Relaxed structures from a DFT study of the reaction O-Zr(C5H5)(NMe2)2* + H → O-Zr(C5H5)(NMe2)* + HNMe2 (ligand's removal by a hydrogen atom; following O-H* + ZrCp(NMe2)3 → O-Zr(C5H5)(NMe2)2* + HNMe2; the grafted Zr is bonded to one O of the surface) on α-cristobalite SiO2(101) with 4.9 single silanols per nm²

They can include metastable forms and reference structures, such as a clean host or a free molecule. Learned potentials proposed many of the starting structures, and made any amorphous part.

A slab (C7H26NO64Si32Zr, net moment 1 μB), relaxed in r2SCAN+rVV10 with the first 40 atoms held:
131
Lattice="12.8567 0 0 -2.0524 12.6918 0 0 0 27.5" pbc="T T F"
H 7.08 2.814 6
H 3.353 5.987 6
H -0.375 9.16 6
H 8.755 12.333 6
H 1.73 0.184 6.474
H 10.859 3.357 6.474
H 7.132 6.53 6.474
H 3.405 9.703 6.474
O 5.86 1.102 7.332
O 2.133 4.275 7.332
O 11.262 7.448 7.332
O 7.535 10.621 7.332
Si 6.589 2.542 7.355
Si 2.862 5.715 7.355
Si -0.866 8.888 7.355
Si 8.264 12.061 7.355
Si 2.254 0.295 7.843
O 9.267 0.518 7.773
Si 11.383 3.467 7.843
O 5.539 3.691 7.773
Si 7.656 6.64 7.843
O 1.812 6.864 7.773
Si 3.929 9.813 7.843
O 10.941 10.037 7.773
O 0 2.816 7.898
O 9.129 5.989 7.898
O 5.402 9.162 7.898
O 1.675 12.335 7.898
Si 5.232 0.017 8.345
O 2.383 1.84 8.29
Si 1.505 3.19 8.345
O 11.512 5.013 8.29
Si 10.634 6.363 8.345
O 7.785 8.186 8.29
Si 6.907 9.536 8.345
O 4.058 11.358 8.29
O 7.806 2.577 8.414
O 4.078 5.75 8.414
O 0.351 8.923 8.414
O 9.481 12.096 8.414
Si 9.109 1.721 8.85
O 10.407 2.679 8.863
Si 5.378 4.892 8.852
O 6.679 5.85 8.862
Si 1.651 8.064 8.854
O 2.953 9.022 8.862
Si 10.776 11.236 8.85
O -0.776 12.188 8.865
O 5.243 0.643 9.835
O 1.522 3.828 9.824
O 10.661 7.009 9.821
O 6.918 10.187 9.823
O 5.199 4.316 10.35
O 1.476 7.479 10.35
O 10.528 10.65 10.333
O 8.948 1.148 10.355
O 9.186 5.354 11.225
O 5.452 8.53 11.229
Si 4.538 0.43 11.272
O 0.078 2.169 11.258
Si 0.863 3.588 11.273
Si 9.983 6.764 11.257
Si 6.255 9.933 11.264
O 1.689 11.717 11.254
O 3.577 1.675 11.604
O -0.16 4.8 11.596
O 8.961 7.971 11.586
O 5.243 11.141 11.636
Si 9.425 1.383 11.886
Si 5.662 4.538 11.886
Si 1.928 7.72 11.889
Si 11.044 10.843 11.856
O -0.356 10.187 12.022
O 7.136 3.93 12.147
O 10.881 0.769 12.188
O 5.787 6.112 12.237
O 3.401 7.119 12.175
O 2.034 9.288 12.239
O -1.67 12.407 12.224
O 9.523 2.948 12.256
O 5.716 0.421 12.403
Si 12.448 1.11 12.395
O 2.015 3.622 12.401
Si 8.68 4.32 12.372
O 11.133 6.775 12.393
Si 4.954 7.484 12.372
O 7.409 9.948 12.396
Si 1.157 10.648 12.37
Si -0.39 5.924 12.741
Si 8.733 9.082 12.742
Si 5.023 12.316 12.714
O 8.337 0.614 12.818
Si 3.34 2.767 12.796
O 4.613 3.779 12.843
O 0.872 6.931 12.831
O 9.999 10.08 12.836
O 8.916 5.01 13.832
O 5.231 8.17 13.83
O 1.323 11.293 13.82
O -0.125 1.748 13.863
H 6.148 8.115 14.138
H 0.798 1.72 14.162
O 3.03 2.075 14.203
H 9.822 4.962 14.167
O -0.739 5.213 14.165
O 8.374 8.345 14.152
O 4.74 11.625 14.204
H 8.74 7.465 14.296
H 5.09 10.728 14.302
H -0.286 4.39 14.377
H 6.54 1.497 14.647
H 3.761 1.551 14.733
Zr 2.621 11.516 15.336
H 5.74 2.834 15.459
C 6.012 1.774 15.559
H 3.53 8.499 15.633
N 4.824 0.948 15.772
H 0.986 9.138 16.269
C 3.212 9.298 16.284
H 6.72 1.695 16.396
C 1.875 9.635 16.631
H 3.85 2.514 16.819
H 5.143 10.209 16.933
C 4.124 1.458 16.95
C 4.063 10.19 16.989
H 3.204 0.895 17.12
C 1.907 10.736 17.543
C 3.272 11.059 17.762
H 4.742 1.389 17.857
H 1.059 11.183 18.038
H 3.639 11.857 18.39

A slab (C7H26NO64Si32Zr, net moment 1 μB), relaxed in r2SCAN+rVV10 with the first 40 atoms held:
131
Lattice="12.8567 0 0 -2.0524 12.6918 0 0 0 27.5" pbc="T T F"
H 7.08 2.814 6
H 3.353 5.987 6
H -0.375 9.16 6
H 8.755 12.333 6
H 1.73 0.184 6.474
H 10.859 3.357 6.474
H 7.132 6.53 6.474
H 3.405 9.703 6.474
O 5.86 1.102 7.332
O 2.133 4.275 7.332
O 11.262 7.448 7.332
O 7.535 10.621 7.332
Si 6.589 2.542 7.355
Si 2.862 5.715 7.355
Si -0.866 8.888 7.355
Si 8.264 12.061 7.355
Si 2.254 0.295 7.843
O 9.267 0.518 7.773
Si 11.383 3.467 7.843
O 5.539 3.691 7.773
Si 7.656 6.64 7.843
O 1.812 6.864 7.773
Si 3.929 9.813 7.843
O 10.941 10.037 7.773
O 0 2.816 7.898
O 9.129 5.989 7.898
O 5.402 9.162 7.898
O 1.675 12.335 7.898
Si 5.232 0.017 8.345
O 2.383 1.84 8.29
Si 1.505 3.19 8.345
O 11.512 5.013 8.29
Si 10.634 6.363 8.345
O 7.785 8.186 8.29
Si 6.907 9.536 8.345
O 4.058 11.358 8.29
O 7.806 2.577 8.414
O 4.078 5.75 8.414
O 0.351 8.923 8.414
O 9.481 12.096 8.414
Si 5.379 4.89 8.844
Si 9.105 1.718 8.857
O 10.407 2.676 8.862
O 6.677 5.85 8.864
Si 1.652 8.065 8.853
O 2.952 9.022 8.863
Si 10.781 11.238 8.855
O -0.776 12.195 8.863
O 5.225 0.667 9.817
O 1.521 3.845 9.818
O 10.661 7.014 9.819
O 6.894 10.192 9.821
O 5.2 4.269 10.324
O 8.928 1.158 10.363
O 1.483 7.481 10.353
O 10.598 10.669 10.358
O 0.052 2.205 11.244
O 9.162 5.395 11.235
Si 4.571 0.477 11.275
Si 0.831 3.624 11.251
Si 9.968 6.799 11.253
O 5.395 8.626 11.283
Si 6.218 10.027 11.277
O 1.718 11.763 11.316
O 3.559 1.708 11.58
O -0.187 4.839 11.567
O 8.964 8.024 11.563
O 5.247 11.262 11.618
Si 5.665 4.553 11.846
Si 9.381 1.397 11.904
Si 1.926 7.727 11.893
Si 11.068 10.894 11.895
O 5.789 6.14 12.092
O 10.852 0.791 12.178
O 9.516 2.976 12.236
O 7.125 3.952 12.165
O 3.393 7.12 12.206
O 2.038 9.294 12.239
O -0.322 10.29 12.166
Si 4.952 7.492 12.349
O -1.687 12.466 12.254
O 5.749 0.561 12.371
Si 12.404 1.157 12.383
O 1.983 3.669 12.388
Si 8.673 4.341 12.373
O 11.118 6.812 12.394
O 7.406 10.005 12.378
Si 1.227 10.686 12.437
Si 3.325 2.831 12.721
Si -0.411 5.948 12.728
Si 8.721 9.136 12.716
O 4.587 3.838 12.821
O 0.857 6.947 12.832
O 10.001 10.117 12.841
Si 4.988 12.353 12.81
O 8.326 0.659 12.873
O -0.19 1.84 13.844
O 8.914 5.028 13.836
O 5.29 8.013 13.862
O 1.54 11.275 13.894
H 6.238 8.121 14.048
H 0.733 1.829 14.135
O -0.75 5.203 14.14
O 8.347 8.374 14.117
O 2.98 2.136 14.156
H 9.827 4.995 14.154
H 8.725 7.496 14.248
O 4.651 11.644 14.195
H -0.393 4.317 14.266
H 3.554 1.414 14.438
H 4.52 9.324 15.042
Zr 2.929 11.46 15.342
N 4.27 9.632 15.987
H 2.706 8.23 16.081
H 6.032 10.766 16.095
H 2.399 0.294 16.153
H 4.682 1.755 16.303
H 4.284 7.601 16.607
C 3.622 8.473 16.62
H 6.223 9.081 16.632
C 5.556 9.949 16.635
C 3.308 0.011 16.665
C 4.523 0.761 16.696
C 1.445 11.514 17.412
C 5.447 0.028 17.49
H 0.71 10.742 17.581
H 6.465 0.321 17.702
H 3.364 8.709 17.652
H 5.379 10.247 17.669
C 2.763 11.538 17.921
H 3.212 10.774 18.537

A slab (C7H26NO64Si32Zr, net moment 1 μB), relaxed in r2SCAN+rVV10 with the first 40 atoms held:
131
Lattice="12.8567 0 0 -2.0524 12.6918 0 0 0 27.5" pbc="T T F"
H 7.08 2.814 6
H 3.353 5.987 6
H -0.375 9.16 6
H 8.755 12.333 6
H 1.73 0.184 6.474
H 10.859 3.357 6.474
H 7.132 6.53 6.474
H 3.405 9.703 6.474
O 5.86 1.102 7.332
O 2.133 4.275 7.332
O 11.262 7.448 7.332
O 7.535 10.621 7.332
Si 6.589 2.542 7.355
Si 2.862 5.715 7.355
Si -0.866 8.888 7.355
Si 8.264 12.061 7.355
Si 2.254 0.295 7.843
O 9.267 0.518 7.773
Si 11.383 3.467 7.843
O 5.539 3.691 7.773
Si 7.656 6.64 7.843
O 1.812 6.864 7.773
Si 3.929 9.813 7.843
O 10.941 10.037 7.773
O 0 2.816 7.898
O 9.129 5.989 7.898
O 5.402 9.162 7.898
O 1.675 12.335 7.898
Si 5.232 0.017 8.345
O 2.383 1.84 8.29
Si 1.505 3.19 8.345
O 11.512 5.013 8.29
Si 10.634 6.363 8.345
O 7.785 8.186 8.29
Si 6.907 9.536 8.345
O 4.058 11.358 8.29
O 7.806 2.577 8.414
O 4.078 5.75 8.414
O 0.351 8.923 8.414
O 9.481 12.096 8.414
Si 9.106 1.72 8.851
O 10.407 2.676 8.864
Si 5.377 4.891 8.854
O 6.679 5.848 8.864
Si 1.651 8.066 8.854
O 2.954 9.019 8.862
Si 10.783 11.238 8.857
O -0.777 12.199 8.861
O 5.252 0.666 9.817
O 1.515 3.842 9.819
O 10.64 7.006 9.825
O 6.914 10.172 9.828
O 1.459 7.489 10.35
O 8.919 1.148 10.353
O 5.188 4.31 10.351
O 10.615 10.669 10.36
Si 4.538 0.446 11.242
O 0.021 2.221 11.242
O 1.694 11.735 11.238
Si 0.822 3.629 11.254
O 9.133 5.399 11.255
Si 9.947 6.8 11.261
O 5.427 8.561 11.281
Si 6.23 9.965 11.269
O 3.539 1.682 11.533
O -0.183 4.851 11.572
O 8.953 8.034 11.578
O 5.228 11.2 11.573
Si 9.377 1.394 11.887
Si 5.63 4.543 11.893
Si 1.904 7.746 11.888
Si 11.076 10.907 11.901
O 10.839 0.787 12.179
O 9.483 2.965 12.233
O 7.1 3.944 12.182
O 5.74 6.115 12.235
O 3.366 7.124 12.177
O 2.026 9.31 12.232
O -0.321 10.313 12.206
O -1.69 12.486 12.238
O 5.706 0.496 12.373
Si 12.392 1.167 12.383
O 1.979 3.648 12.387
Si 8.647 4.338 12.388
O 11.099 6.809 12.399
Si 4.916 7.494 12.4
O 7.387 10.002 12.402
Si 1.239 10.719 12.445
Si 3.298 2.767 12.711
Si -0.422 5.959 12.733
Si 8.723 9.146 12.737
Si 4.977 12.335 12.694
O 8.307 0.619 12.834
O 4.567 3.763 12.836
O 0.836 6.968 12.831
O 9.988 10.145 12.833
O -0.213 1.844 13.845
O 1.61 11.391 13.837
O 8.9 4.995 13.857
O 5.157 8.126 13.879
O 2.944 1.982 14.096
O -0.76 5.217 14.145
O 4.626 11.603 14.133
H 3.248 1.067 14.18
H 0.703 1.809 14.157
H 9.814 4.967 14.172
H 6.07 8.122 14.196
O 8.373 8.416 14.152
H -0.369 4.351 14.301
H 8.796 7.572 14.34
H 5.283 11.001 14.502
H 2.533 9.058 14.669
H 1.113 8.261 15.347
H 5.813 1.583 15.486
C 2.1 8.67 15.605
Zr 2.678 11.37 15.66
H 2.756 7.845 15.912
C 5.507 0.923 16.287
H 3.327 1.368 16.494
N 2.025 9.706 16.622
C 4.187 0.791 16.795
H 5.367 12.619 16.885
C 6.354 0.041 17.018
C 2.178 12.524 17.839
H 0.662 8.698 17.867
C 1.654 9.17 17.904
C 3.508 12.076 17.981
H 2.366 8.401 18.239
H 1.327 12.19 18.412
H 1.624 9.956 18.657
H 3.851 11.32 18.67

A slab (C7H26NO64Si32Zr, net moment 1 μB), relaxed in r2SCAN+rVV10 with the first 40 atoms held:
131
Lattice="12.8567 0 0 -2.0524 12.6918 0 0 0 27.5" pbc="T T F"
H 7.08 2.814 6
H 3.353 5.987 6
H -0.375 9.16 6
H 8.755 12.333 6
H 1.73 0.184 6.474
H 10.859 3.357 6.474
H 7.132 6.53 6.474
H 3.405 9.703 6.474
O 5.86 1.102 7.332
O 2.133 4.275 7.332
O 11.262 7.448 7.332
O 7.535 10.621 7.332
Si 6.589 2.542 7.355
Si 2.862 5.715 7.355
Si -0.866 8.888 7.355
Si 8.264 12.061 7.355
Si 2.254 0.295 7.843
O 9.267 0.518 7.773
Si 11.383 3.467 7.843
O 5.539 3.691 7.773
Si 7.656 6.64 7.843
O 1.812 6.864 7.773
Si 3.929 9.813 7.843
O 10.941 10.037 7.773
O 0 2.816 7.898
O 9.129 5.989 7.898
O 5.402 9.162 7.898
O 1.675 12.335 7.898
Si 5.232 0.017 8.345
O 2.383 1.84 8.29
Si 1.505 3.19 8.345
O 11.512 5.013 8.29
Si 10.634 6.363 8.345
O 7.785 8.186 8.29
Si 6.907 9.536 8.345
O 4.058 11.358 8.29
O 7.806 2.577 8.414
O 4.078 5.75 8.414
O 0.351 8.923 8.414
O 9.481 12.096 8.414
Si 10.777 11.236 8.849
Si 9.113 1.723 8.851
O 10.405 2.685 8.862
Si 5.376 4.89 8.859
O 6.678 5.849 8.861
Si 1.652 8.063 8.851
O 2.952 9.023 8.863
O -0.774 12.188 8.864
O 5.237 0.638 9.837
O 1.508 3.865 9.8
O 10.648 7.01 9.823
O 6.91 10.185 9.826
O 1.477 7.473 10.344
O 10.543 10.644 10.333
O 8.99 1.147 10.361
O 5.194 4.319 10.357
O 9.108 5.421 11.241
Si 4.497 0.505 11.269
O 0.057 2.241 11.26
Si 0.848 3.66 11.252
Si 9.947 6.805 11.254
O 5.407 8.569 11.252
Si 6.226 9.962 11.261
O 1.633 11.795 11.298
O 3.565 1.772 11.547
O -0.189 4.876 11.54
O 8.954 8.043 11.561
O 5.229 11.195 11.606
Si 9.441 1.432 11.894
Si 5.611 4.547 11.909
Si 1.902 7.745 11.883
Si 11.024 10.892 11.859
O -0.383 10.235 12.094
O 9.493 3.007 12.222
O 7.091 3.953 12.195
O 5.747 6.132 12.229
O 3.367 7.155 12.22
O 2.014 9.326 12.181
O -1.689 12.46 12.172
O 10.893 0.863 12.284
O 5.685 0.469 12.405
Si 12.482 1.183 12.421
O 2.007 3.744 12.355
Si 8.634 4.362 12.38
O 11.083 6.801 12.407
Si 4.925 7.505 12.388
O 7.369 9.985 12.408
Si 1.145 10.678 12.374
Si -0.421 5.959 12.718
Si 8.711 9.134 12.732
Si 5.008 12.377 12.671
O 8.325 0.665 12.806
Si 3.263 2.794 12.819
O 0.821 6.993 12.826
O 9.958 10.153 12.839
O 4.567 3.803 12.874
O 0.028 1.789 13.868
O 8.898 5.024 13.851
O 5.225 8.176 13.851
O 1.393 11.246 13.858
H 0.999 1.815 14.063
O 2.911 2.031 14.14
H 9.818 4.986 14.149
O -0.742 5.205 14.128
H 6.152 8.131 14.129
O 8.365 8.374 14.135
O 4.729 11.676 14.17
H -0.274 4.382 14.306
H 8.745 7.498 14.268
H 5.175 10.826 14.297
H 6.411 1.745 14.45
H 4.104 1.457 14.98
Zr 2.681 11.557 15.314
C 6.056 1.918 15.464
H 5.861 2.991 15.56
N 4.827 1.144 15.717
H 3.712 8.647 15.744
H 6.84 1.636 16.17
C 3.405 9.469 16.373
H 1.184 9.249 16.485
C 2.074 9.79 16.771
H 3.992 2.685 16.9
H 5.34 10.455 16.884
C 4.199 1.613 16.967
C 4.265 10.414 16.993
H 3.256 1.09 17.118
C 2.122 10.944 17.614
C 3.49 11.307 17.748
H 4.853 1.429 17.82
H 1.288 11.397 18.128
H 3.871 12.14 18.32
